Relaxed surfaces of Ba2NiPtO6 (P-3m1)

Miller indices refer to the conventional cell with roughly a = 5.7 Å, c = 5.1 Å. A slab's termination, or an adsorbate's site, needn't be the most stable one. Unless it was free, the lattice is the bulk crystal's, which may come from another functional.

A (10-10) slab (6 Ba, 3 Ni, 18 O and 3 Pt atoms), relaxed in r2SCAN+U with the first 10 atoms held:
30
Lattice="5.1342 0 0 0 5.6723 0 0 0 28.8995" pbc="T T F"
Ba 1.102 2.836 12.812
O 1.179 0 12.981
O 3.955 1.272 13.715
O 3.955 4.4 13.715
Ni 0 0 14.45
Pt 2.567 0 14.45
O 1.179 1.272 15.184
O 1.179 4.4 15.184
O 3.955 0 15.918
Ba 4.032 2.836 16.087
Ba 1.235 0 8.117
O 1.559 2.836 8.06
O 4.34 1.541 8.816
O 4.34 4.131 8.816
Ni 0.381 2.836 9.51
Pt 2.954 2.836 9.495
O 1.583 1.554 10.25
O 1.583 4.118 10.25
O 4.325 2.836 10.988
Ba 3.918 0 11.207
Ba 1.216 0 17.692
O 0.809 2.836 17.911
O 3.551 1.554 18.649
O 3.551 4.118 18.649
Pt 2.18 2.836 19.404
Ni 4.754 2.836 19.389
O 0.794 1.541 20.084
O 0.794 4.131 20.084
Ba 3.899 0 20.783
O 3.575 2.836 20.84

A (01-11) slab (6 Ba, 3 Ni, 18 O and 3 Pt atoms), relaxed in r2SCAN+U with the first 13 atoms held:
30
Lattice="5.6723 0 0 -2.8361 7.1057 0 0 0 26.4481" pbc="T T F"
O -1.272 6.06 11.449
O 1.272 6.06 11.449
Ni 2.836 0.314 11.734
O 1.564 1.673 12.019
O 4.108 1.673 12.019
Ba 0 4.359 13.338
O 2.836 4.187 13.407
Pt 2.836 2.168 13.509
O 2.836 0.15 13.61
Ba 2.836 7.084 13.679
O 1.564 2.664 14.999
O 4.108 2.664 14.999
Ni 2.836 4.023 15.283
O 0.731 2.154 7.963
Ni 0.02 3.639 8.237
O -1.301 4.989 8.52
O 1.224 4.996 8.494
Ba 0.058 0.031 9.34
O 2.852 0.429 9.861
Ba 2.744 3.143 10.004
Pt -0.012 5.511 9.981
O -0.056 3.502 10.067
O -1.522 5.309 15.516
O 1.607 5.462 15.674
Ba 3 0.641 16.582
O 2.98 3.87 17.142
Pt 3.152 5.933 17.075
O 0.022 0.715 17.205
Ba 0.089 3.636 17.159
O -0.892 5.992 18.121

A (21-32) slab (14 Ba, 7 Ni, 42 O and 7 Pt atoms), relaxed in r2SCAN+U with the first 26 atoms held:
70
Lattice="7.6508 0 0 0.76 12.429 0 0 0 26.0036" pbc="T T F"
O 1.551 5.288 11.411
Ba 5.705 11.671 11.353
Pt 2.483 3.497 11.497
Ni 2.863 9.712 11.497
O 3.414 1.706 11.584
Ba 7.671 7.752 11.642
O 4.597 9.119 11.931
O 0.608 3.024 12.086
O 3.014 11.35 12.413
O 6.677 5.256 12.568
O 7.099 0.24 12.916
Ba 3.602 6.623 12.857
Ni 0.76 4.663 13.002
Pt 1.14 10.878 13.002
Ba 5.569 2.703 13.146
O 2.071 9.086 13.088
O 2.494 4.07 13.435
O 6.916 10.405 13.59
O 0.912 6.302 13.918
O 4.574 0.207 14.073
Ba 1.5 1.574 14.362
O 5.757 7.62 14.42
Pt 6.688 5.829 14.506
Ni 7.068 12.043 14.506
O 7.62 4.038 14.592
Ba 4.226 10.084 14.651
O 4.597 7.746 8.083
O 0.145 2.077 8.345
O 5.153 2.972 8.509
Ni 6.348 7.267 8.53
Ba 1.179 9.548 8.597
Pt 6.157 1.206 8.659
O 8.04 6.793 8.698
O 7.715 11.909 8.661
Ba 3.076 5.684 9.021
O 4.198 0.717 9.126
O 6.458 8.956 9.379
O 2.536 3.002 9.558
Ba 1.581 0.512 9.916
Ba 7.042 4.272 9.873
O 3.623 10.289 9.883
Ni 4.241 2.375 9.983
Pt 4.59 8.51 9.962
O 5.493 6.659 10.092
O 5.935 1.79 10.504
O 2.7 8.046 10.556
O 4.34 4.037 10.946
O 1.118 10.305 11.073
O 1.162 11.45 14.931
O 4.831 5.289 15.058
O 6.471 1.28 15.447
O 3.235 7.536 15.499
O 3.678 2.667 15.911
Pt 4.581 0.816 16.042
Ni 4.93 6.951 16.02
Ba 2.129 5.054 16.13
Ba 7.59 8.814 16.087
O 6.308 11.466 16.121
O 6.635 6.324 16.446
O 2.712 0.37 16.625
O 4.973 8.609 16.878
Ba 6.094 3.642 16.983
O 1.131 2.533 17.306
Pt 3.014 8.12 17.344
O 2.216 9.846 17.343
Ba 1.101 12.207 17.407
Ni 2.823 2.059 17.474
O 4.018 6.354 17.495
O 1.375 7.249 17.659
O 4.574 1.58 17.921

A (01-11) slab (12 Ba, 6 Ni, 36 O and 6 Pt atoms), relaxed in r2SCAN+U with the first 22 atoms held:
60
Lattice="7.6508 0 0 -3.4454 10.5363 0 0 0 26.4481" pbc="T T F"
Ni 5.548 3.893 11.449
Ni 0 9.161 11.449
O 6.339 2.208 11.734
O -0.368 4.57 11.734
O 0.791 7.476 11.734
O 1.734 9.838 11.734
O 1.494 2.457 13.122
Ba 2.706 5.027 13.054
O 3.597 7.725 13.122
Ba -2.842 10.296 13.054
Pt -0.38 3.205 13.224
Pt 1.723 8.474 13.224
O 5.396 3.953 13.326
O -0.152 9.222 13.326
Ba 4.185 1.383 13.394
Ba -1.363 6.651 13.394
O -0.392 1.841 14.714
O 0.551 4.203 14.714
O 1.711 7.109 14.714
O 2.654 9.471 14.714
Ni 1.343 2.518 14.999
Ni 3.445 7.786 14.999
Ni 0.296 0.034 7.785
O -2.722 8.9 8.165
O 1.963 0.864 8.316
O 3.174 3.315 8.454
O 4.415 6.083 8.586
O 7.398 0.197 9.471
Ba 4.721 1.201 9.492
O 5.803 3.804 9.598
Pt 3.886 4.604 9.566
Ba -0.617 6.339 9.623
O 0.131 9.121 9.596
Pt -1.711 9.903 9.639
O 2.049 5.355 9.91
Ba 1.081 2.763 10.097
Ba 3.205 7.842 10.133
O 3.797 3.247 11.132
O -1.754 8.474 11.135
O 2.671 0.334 11.175
O 4.774 5.579 11.191
O 2.117 0.809 15.273
O 3.097 3.205 15.313
O 4.219 6.1 15.257
O -2.455 8.431 15.316
Ba 5.788 3.837 16.315
Ba 0.262 8.916 16.351
O -0.706 6.324 16.538
Pt 3.054 1.775 16.809
Ba 1.96 5.34 16.825
O 3.191 7.875 16.85
O 1.212 2.558 16.852
Pt 5.107 7.075 16.883
O 5.041 0.945 16.977
Ba -3.378 10.477 16.957
O 4.579 5.596 17.862
O -1.831 8.363 17.994
O 2.825 0.279 18.132
O 4.065 2.779 18.283
Ni 4.492 1.109 18.663

A (0001) slab (12 Ba, 6 Ni, 36 O and 6 Pt atoms), relaxed in r2SCAN+U with the first 22 atoms held:
60
Lattice="5.6723 0 0 0 9.8246 0 0 0 31.2025" pbc="T T F"
Ni 0 0 13.034
Ni 2.836 4.912 13.034
Ba 2.836 1.637 14.136
Ba 0 6.55 14.136
O 0 1.469 14.213
O 1.564 4.178 14.213
O 4.108 4.178 14.213
O 2.836 6.381 14.213
O 1.272 9.09 14.213
O 4.4 9.09 14.213
Pt 0 0 15.601
Pt 2.836 4.912 15.601
O 1.272 0.734 16.989
O 4.4 0.734 16.989
O 2.836 3.444 16.989
O 1.564 5.647 16.989
O 4.108 5.647 16.989
O 0 8.356 16.989
Ba 0 3.275 17.066
Ba 2.836 8.187 17.066
Ni 0 0 18.168
Ni 2.836 4.912 18.168
Ni 0 9.815 7.957
O 0 1.439 8.914
O 1.333 9.127 9.016
O 4.339 9.127 9.016
Ba 2.836 1.751 9.518
O 1.417 4.059 9.525
O 4.256 4.059 9.525
Ba 0 6.375 9.481
O 2.836 6.554 9.531
Pt 0 9.815 10.423
Pt 2.836 4.904 10.493
O 1.273 0.724 11.819
O 4.4 0.724 11.819
O 0 8.367 11.812
Ba 0 3.304 11.924
O 2.836 3.403 11.894
O 1.533 5.667 11.888
O 4.139 5.667 11.888
Ba 2.836 8.15 11.871
O 0 1.509 19.309
Ba 2.836 1.608 19.278
Ba 0 6.587 19.332
O 1.303 9.07 19.314
O 4.369 9.07 19.314
O 1.563 4.188 19.383
O 4.109 4.188 19.383
O 2.836 6.37 19.391
Pt 0 0.009 20.71
Pt 2.836 4.922 20.779
O 1.42 0.853 21.678
O 4.253 0.853 21.678
Ba 0 3.161 21.685
O 0 8.183 21.671
Ba 2.836 8.362 21.721
O 1.503 5.61 22.186
O 4.169 5.61 22.186
O 2.836 3.474 22.289
Ni 2.836 4.922 23.246

A (11-21) slab (20 Ba, 10 Ni, 60 O and 10 Pt atoms), relaxed in r2SCAN+U with the first 36 atoms held:
100
Lattice="7.6508 0 0 -2.6853 15.0641 0 0 0 28.2229" pbc="T T F"
Ba 4.809 4.516 11.799
O 1.734 5.913 11.789
Ba 3.466 12.048 11.799
O 0.392 13.445 11.789
Ni 0 6.408 12.332
Ni -1.343 13.94 12.332
Ba 4.185 0.767 12.865
O -0.152 4.619 12.902
O 5.917 6.902 12.875
Ba 2.842 8.299 12.865
O -1.494 12.151 12.902
O 4.574 14.434 12.875
O 2.654 3.227 13.131
O 1.311 10.759 13.131
Pt 1.723 4.965 13.573
Pt 0.38 12.497 13.573
O 0.791 6.703 14.016
O -0.551 14.235 14.016
O 3.597 5.311 14.245
O 2.254 12.843 14.245
Ba 0.603 1.631 14.282
O 5.18 3.027 14.272
Ba -0.74 9.163 14.282
O 3.837 10.559 14.272
Ni 3.445 3.522 14.815
Ni 2.103 11.054 14.815
Ba 6.288 5.413 15.348
Ba 4.945 12.945 15.348
O 3.294 1.733 15.385
O 1.711 4.017 15.358
O 1.951 9.265 15.385
O 0.368 11.549 15.358
O 6.099 0.341 15.614
O 4.757 7.873 15.614
Pt 5.168 2.079 16.056
Pt 3.825 9.611 16.056
O 1.499 10.76 6.91
O 2.749 2.898 7.038
O 4.672 1.223 8.232
O 3.305 9.049 8.222
Ba 3.607 13.883 8.289
Pt 2.332 10.784 8.464
Pt 3.622 3.029 8.552
O 1.543 12.532 9.058
O 7.257 1.196 9.304
O 5.45 3.415 9.275
O 2.775 4.609 9.27
Ba 1.862 7.087 9.278
O 4.138 11.22 9.266
O 5.906 8.923 9.369
Ba 0.156 14.747 9.496
Ni 5.49 1.676 9.825
Ni 4.163 9.4 9.819
O 3.783 2.158 10.4
O 2.391 9.953 10.352
Ba 0.679 3.558 10.461
O 4.028 7.628 10.458
O 2.723 14.942 10.484
Ba -0.321 10.871 10.587
O -2.141 13.642 10.609
O -0.764 6.129 10.66
Pt 7.272 0.316 11.1
Pt 5.918 7.893 11.069
O 6.31 2.036 11.53
O 5.007 9.648 11.555
O 0.163 8.205 11.747
O 1.498 0.67 11.75
O 4.242 3.82 16.511
Ba 2.415 6.489 16.518
O 2.896 11.353 16.513
O 0.977 0.149 16.752
O 7.032 2.434 16.754
O -0.389 7.656 16.77
O 5.679 9.937 16.765
Ba 1.446 13.838 16.896
Ni 6.901 0.638 17.331
Ni 5.539 8.136 17.337
O 5.146 1.182 17.841
Ba 2.017 2.54 17.762
Ba 0.639 9.957 17.82
O 4.092 13.882 17.843
O 5.403 6.289 17.917
O 3.804 8.682 17.855
O 0.631 4.967 18.05
O -0.757 12.388 18.113
Pt -0.306 6.705 18.583
Pt -1.671 14.233 18.555
O 0.115 0.906 18.945
Ba 5.747 3.687 18.918
O 1.499 7.436 18.961
O -1.347 8.381 19.019
Ba 4.234 11.55 18.991
O 0.193 14.464 19.221
O 1.634 11.934 19.415
O 3.079 4.535 19.552
Ni 1.337 4.891 19.723
Ni 0.094 12.709 19.694
Ba 3.813 7.041 19.894
O -0.306 5.547 20.227
O -1.609 13.135 20.263

A (10-12) slab (10 Ba, 5 Ni, 30 O and 5 Pt atoms), relaxed in r2SCAN+U with the first 18 atoms held:
50
Lattice="5.6723 0 0 0 11.0853 0 0 0 27.1758" pbc="T T F"
Ni 0 4.756 11.56
Pt 2.836 10.298 11.56
Ba 2.836 6.717 11.779
O 0 6.604 11.925
O 1.564 0.507 12.45
O 4.108 0.507 12.45
O 1.272 4.651 12.945
O 4.4 4.651 12.945
O 2.836 9.64 13.471
Ba 0 9.526 13.617
Ni 2.836 0.402 13.835
Pt 0 5.945 13.835
Ba 0 2.364 14.054
O 2.836 2.25 14.2
O 1.272 7.238 14.725
O 4.4 7.238 14.725
O 1.564 0.297 15.221
O 4.108 0.297 15.221
O 4.763 3.742 7.704
O 4.61 9.282 8.271
O 1.365 2.357 8.86
Ba 0.084 7.157 9.063
O 3.037 7.331 9.115
Pt 0.014 3.594 9.169
Ni 3.206 9.065 9.317
Ba 0.122 0.028 9.611
O 3 11.022 9.715
O 1.255 4.766 10.217
O 4.441 4.908 10.205
O 1.612 9.035 10.57
O 4.175 9.035 10.833
Ba 2.84 2.681 11.108
O 0.001 2.94 11.12
Ba 2.8 4.864 15.496
O 5.662 5.324 15.765
Pt 2.784 1.606 16.117
Ni 0.001 7.149 16.129
Ba 2.845 8.953 16.159
O 0.01 8.985 16.536
O 1.295 2.82 16.656
O 4.09 2.857 17.005
O 1.204 7.086 17.524
O 4.499 7.092 17.542
Ba 0.001 0.665 17.579
O 2.814 0.899 18.007
Ba 0.069 4.696 18.348
Ni 3.13 2.696 18.538
Pt 0.019 8.474 18.468
O 3.113 4.327 19.007
O 0.01 9.767 19.67

A (10-12) slab (10 Ba, 5 Ni, 30 O and 5 Pt atoms), relaxed in r2SCAN+U with the first 18 atoms held:
50
Lattice="5.6723 0 0 0 11.0853 0 0 0 27.1758" pbc="T T F"
Ni 0 4.756 11.56
Pt 2.836 10.298 11.56
Ba 2.836 6.717 11.779
O 0 6.604 11.925
O 1.564 0.507 12.45
O 4.108 0.507 12.45
O 1.272 4.651 12.945
O 4.4 4.651 12.945
O 2.836 9.64 13.471
Ba 0 9.526 13.617
Ni 2.836 0.402 13.835
Pt 0 5.945 13.835
Ba 0 2.364 14.054
O 2.836 2.25 14.2
O 1.272 7.238 14.725
O 4.4 7.238 14.725
O 1.564 0.297 15.221
O 4.108 0.297 15.221
O 4.767 3.723 7.7
O 4.609 9.282 8.27
O 1.366 2.352 8.859
Ba 0.081 7.153 9.064
O 3.033 7.334 9.112
Pt 0.014 3.593 9.171
Ni 3.207 9.065 9.316
Ba 0.124 0.033 9.607
O 3.002 11.02 9.715
O 1.255 4.768 10.219
O 4.44 4.91 10.206
O 1.613 9.036 10.569
O 4.174 9.035 10.833
Ba 2.842 2.682 11.094
O 0.004 2.941 11.124
Ba 2.799 4.858 15.462
O 5.661 5.319 15.761
Pt 2.784 1.606 16.12
Ni 0.001 7.145 16.13
Ba 2.845 8.945 16.165
O 0.01 8.981 16.531
O 1.302 2.824 16.663
O 4.084 2.854 17.015
O 1.204 7.077 17.524
O 4.497 7.081 17.541
Ba 0.005 0.651 17.575
O 2.809 0.891 18.003
Ba 0.072 4.687 18.347
Pt 0.017 8.463 18.472
Ni 3.155 2.669 18.564
O 3.195 4.274 19.101
O 0.007 9.776 19.654

A (01-11) slab (6 Ba, 3 Ni, 18 O and 3 Pt atoms), relaxed in r2SCAN+U with the first 13 atoms held:
30
Lattice="5.6723 0 0 -2.8361 7.1057 0 0 0 26.1635" pbc="T T F"
O 1.272 2.35 11.165
O 4.4 2.35 11.165
Ni 0 3.71 11.449
O -1.272 5.069 11.734
O 1.272 5.069 11.734
O 2.836 0.477 13.122
Ba 0 0.649 13.054
Pt 0 5.564 13.224
O 0 3.546 13.326
Ba 2.836 3.374 13.394
O -1.272 6.06 14.714
O 1.272 6.06 14.714
Ni 2.836 0.314 14.999
Ni 0 0.291 7.778
O 1.426 1.419 8.263
O 4.246 1.419 8.263
Ba 2.836 3.927 9.544
O 2.836 6.81 9.458
Pt 0 1.855 9.631
O 0 3.86 9.585
Ba 2.836 0.001 10.1
O 1.563 1.668 15.262
O 4.109 1.668 15.262
Ba 0 4.071 16.348
O 2.836 4.077 16.417
Pt 2.836 2.148 16.843
O 2.836 0.071 16.85
Ba 2.836 7.091 16.907
O 1.327 2.285 17.884
O 4.345 2.285 17.884

A (0001) slab (6 Ba, 3 Ni, 18 O and 3 Pt atoms), relaxed in r2SCAN+U with the first 10 atoms held:
30
Lattice="5.6723 0 0 -2.8361 4.9123 0 0 0 30.1004" pbc="T T F"
Ni 0 0 13.034
Ba 2.836 1.637 14.136
O 0 1.469 14.213
O -1.564 4.178 14.213
O 1.564 4.178 14.213
Pt 0 0 15.601
O 1.272 0.734 16.989
O 4.4 0.734 16.989
O 2.836 3.444 16.989
Ba 0 3.275 17.066
Ni 0 0 7.972
O 0 1.501 9.068
O -1.536 4.162 9.068
O 1.536 4.162 9.068
Ba 2.836 1.637 9.554
Pt 0 0 10.447
O 1.282 0.74 11.842
O 4.39 0.74 11.842
O 2.836 3.432 11.842
Ba 0 3.275 12.061
Ni 0 0 18.179
O 0 1.486 19.338
O -1.549 4.169 19.338
O 1.549 4.169 19.338
Ba 2.836 1.637 19.437
Pt 0 0 20.753
O 1.401 0.809 21.725
O 4.271 0.809 21.725
O 2.836 3.295 21.725
Ba 0 3.275 21.825

A (12-32) slab (14 Ba, 7 Ni, 42 O and 7 Pt atoms), relaxed in r2SCAN+U with the first 26 atoms held:
70
Lattice="7.6508 0 0 -0.76 12.429 0 0 0 26.222" pbc="T T F"
Ni 6.891 4.663 11.266
Pt 6.511 10.878 11.266
O 6.099 2.967 11.474
Ba 1.946 9.083 11.623
O 4.636 10.19 11.577
O 0.974 4.095 11.732
O 7.259 0.182 12.304
Ba 5.528 7.624 12.413
O 2.837 6.517 12.459
O 2.134 1.311 12.562
Pt 0.963 5.829 12.77
Ni 0.583 12.043 12.77
O -0.209 10.347 12.979
Ba 4.048 4.034 13.127
O 6.739 5.141 13.081
O 2.317 11.476 13.237
O 0.951 7.562 13.809
Ba -0.02 2.575 13.918
O 4.94 1.468 13.964
O 3.477 8.691 14.066
Pt 3.065 0.78 14.275
Ni 2.685 6.995 14.275
O 1.894 5.298 14.483
O 1.191 0.092 14.586
Ba 5.391 11.414 14.632
O 4.42 6.427 14.741
O 1.245 7.525 7.927
O 4.617 9.024 7.978
O 4.061 4.032 8.109
Pt 2.672 8.669 8.081
Ni 3.305 2.329 8.324
O 2.263 0.926 8.354
Ba 0.391 11.055 8.371
O 5.015 1.794 8.715
Ba 6.278 6.867 8.793
O 3.006 10.164 9.316
O 6.991 4.185 9.447
O 5.609 11.396 9.538
Pt 5.121 3.495 9.745
Ni 4.735 9.604 9.748
Ba 2.549 5.658 9.771
O 3.18 2.872 10.086
O 4.17 7.893 10.237
O 6.565 9.169 10.162
Ba 0.639 1.856 10.319
Ba 4.286 0.23 10.85
O 5.152 5.239 10.796
O 0.748 11.573 10.928
O 0.067 6.367 11.027
O 3.042 2.493 15.341
O 6.289 8.857 15.391
O 5.512 3.652 15.552
Ba 1.505 9.939 15.563
Ni 4.8 1.939 15.804
Pt 4.436 8.19 15.778
O 3.953 0.26 15.984
O 2.574 7.447 16.083
O 6.623 1.485 16.188
Ba -0.133 6.54 16.316
O 4.43 9.929 16.663
O -0.658 11.036 16.832
Ba 3.674 5.036 17.008
Ni 6.308 9.413 17.104
Ba 1.325 0.752 17.196
Pt 6.575 3.311 17.2
O 5.401 7.718 17.408
O 4.757 2.583 17.53
O 0.216 8.743 17.512
O 0.709 3.309 17.618
O 6.104 4.996 17.914

A (11-22) slab (12 Ba, 6 Ni, 36 O and 6 Pt atoms), relaxed in r2SCAN+U with the first 22 atoms held:
60
Lattice="7.6508 0 0 0 9.8246 0 0 0 26.5778" pbc="T T F"
Ba 2.706 6.55 11.065
O 5.396 5.647 11.706
Ni 3.445 0 11.882
O 5.18 0.734 11.903
Pt 7.271 4.912 11.882
O 1.711 9.09 11.861
O 1.494 4.178 12.057
Ba 4.185 3.275 12.699
O 4.237 8.356 12.756
O 0.551 6.381 12.911
Ba 0.603 1.637 12.968
O 3.294 0.734 13.61
Pt 5.168 0 13.785
O 7.259 4.178 13.764
Ni 1.343 4.912 13.785
O 3.077 5.647 13.806
O 7.042 9.09 13.961
Ba 2.082 8.187 14.602
O 2.134 3.444 14.659
O 6.099 1.469 14.814
Ba 6.151 6.55 14.871
O 1.191 5.647 15.513
O 2.203 4.76 7.033
O 6.598 1.29 7.341
Ni 0.03 0.212 8.047
Pt 3.627 4.895 8.075
O 1.708 0.876 8.15
O 5.527 4.206 8.273
Ba 0.362 3.413 8.472
O 0.736 8.514 8.892
O 4.667 6.292 9.116
Ba 4.687 1.655 9.195
O 7.43 0.792 9.743
O 3.805 4.197 9.944
Pt 1.695 0.067 9.989
Ni 5.525 4.921 9.968
O 7.276 5.628 10.004
O 3.56 9.141 10.153
O 6.342 3.444 10.834
Ba 6.41 8.099 10.812
O 2.676 1.496 11.078
Pt 3.073 4.932 15.699
O 5.116 9.094 15.665
Ni 6.864 9.799 15.715
O 0.918 0.668 15.769
O 4.934 4.251 15.906
O 0.024 8.294 16.596
Ba 7.612 3.176 16.735
O 3.908 6.459 16.722
Ba 3.924 1.822 17.022
O 6.724 0.69 17.419
Pt 1.039 0.047 17.628
O 3.023 4.276 17.596
Ni 4.888 4.887 17.601
O 6.445 5.805 17.67
Ba 1.388 6.516 17.986
Ba 5.237 8.211 18.042
O 2.677 8.941 18.089
O 1.709 1.671 18.349
O 5.513 3.443 18.326
